Relaxed surfaces of Ni6MnO8 (Fm-3m)

Miller indices refer to the conventional cell with roughly a = 8.3 Å. A slab's termination, or an adsorbate's site, needn't be the most stable one. Unless it was free, the lattice is the bulk crystal's, which may come from another functional.

A (100) slab with NH3 added as an adsorbate (3 H, 2 Mn, 1 N, 12 Ni and 16 O atoms, net moment 6 μB), relaxed in r2SCAN with the first 19 atoms held:
34
Lattice="5.8474 0 0 0 5.8761 0 0 0 22.575" pbc="T T F"
O 0.052 2.613 5.849
Ni 1.536 1.675 6.023
Ni 4.415 1.682 6.037
O 2.976 2.759 6.037
Ni 0.017 3.052 7.87
O 1.629 1.552 7.978
O 4.283 1.563 7.988
Mn 2.943 2.991 7.962
O 1.636 4.298 8.024
O 4.261 4.305 8.015
Ni 2.959 5.835 8.018
O 2.941 2.919 9.866
Ni 1.469 1.468 10.027
Ni 4.413 1.466 10.028
O 0.025 2.952 10.008
Ni 1.483 4.406 10.048
Ni 4.386 4.404 10.047
O 2.928 0.013 10.067
O 0.012 5.857 10.209
O 1.329 1.341 12.037
Mn 0.002 0.035 12.09
Ni 2.916 0.111 12.068
O 4.515 1.34 12.051
O 4.496 4.543 12.13
O 1.364 4.55 12.127
Ni 0.006 2.902 12.257
O 0.009 5.681 14.03
Ni 1.689 4.924 14.074
Ni 4.169 4.938 14.071
N 0.029 2.563 14.323
H 5.844 1.535 14.355
H 0.876 2.826 14.824
H 5.082 2.886 14.87
O 2.936 4.089 14.966

A (100) slab with NH3 added as an adsorbate (3 H, 2 Mn, 1 N, 12 Ni and 16 O atoms, net moment 4 μB), relaxed in r2SCAN with the first 19 atoms held:
34
Lattice="5.8474 0 0 0 5.8761 0 0 0 22.575" pbc="T T F"
O 0.052 2.613 5.849
Ni 1.536 1.675 6.023
Ni 4.415 1.682 6.037
O 2.976 2.759 6.037
Ni 0.017 3.052 7.87
O 1.629 1.552 7.978
O 4.283 1.563 7.988
Mn 2.943 2.991 7.962
O 1.636 4.298 8.024
O 4.261 4.305 8.015
Ni 2.959 5.835 8.018
O 2.941 2.919 9.866
Ni 1.469 1.468 10.027
Ni 4.413 1.466 10.028
O 0.025 2.952 10.008
Ni 1.483 4.406 10.048
Ni 4.386 4.404 10.047
O 2.928 0.013 10.067
O 0.012 5.857 10.209
Ni 5.839 2.962 12.049
O 1.23 1.426 12.064
O 4.596 1.45 12.073
O 1.28 4.43 12.11
O 4.564 4.46 12.115
Mn 5.826 5.854 12.118
Ni 2.926 1.32 12.68
Ni 1.78 5.008 13.809
O 0.058 5.698 14.023
Ni 4.298 4.65 14.067
O 3.133 0.235 14.189
H 5.578 2.264 14.481
H 4.04 2.165 14.874
N 4.823 2.826 14.882
H 5.082 2.965 15.855

A (100) slab (2 Mn, 12 Ni and 16 O atoms, net moment 6 μB), relaxed in HSE06+D4 with the first 19 atoms held:
30
Lattice="5.8474 0 0 0 5.8761 0 0 0 22.575" pbc="T T F"
O 0.052 2.613 5.849
Ni 1.536 1.675 6.023
Ni 4.415 1.682 6.037
O 2.976 2.759 6.037
Ni 0.017 3.052 7.87
O 1.629 1.552 7.978
O 4.283 1.563 7.988
Mn 2.943 2.991 7.962
O 1.636 4.298 8.024
O 4.261 4.305 8.015
Ni 2.959 5.835 8.018
O 2.941 2.919 9.866
Ni 1.469 1.468 10.027
Ni 4.413 1.466 10.028
O 0.025 2.952 10.008
Ni 1.483 4.406 10.048
Ni 4.386 4.404 10.047
O 2.928 0.013 10.067
O 0.012 5.857 10.209
Mn 0.006 0.038 12.127
Ni 2.926 0.124 12.101
O 1.313 1.352 12.061
O 4.539 1.352 12.064
Ni 5.846 2.9 12.064
O 4.502 4.545 12.124
O 1.358 4.551 12.129
O 5.841 5.655 14.003
Ni 4.419 4.501 14.147
Ni 1.433 4.519 14.154
O 2.925 3.955 14.832
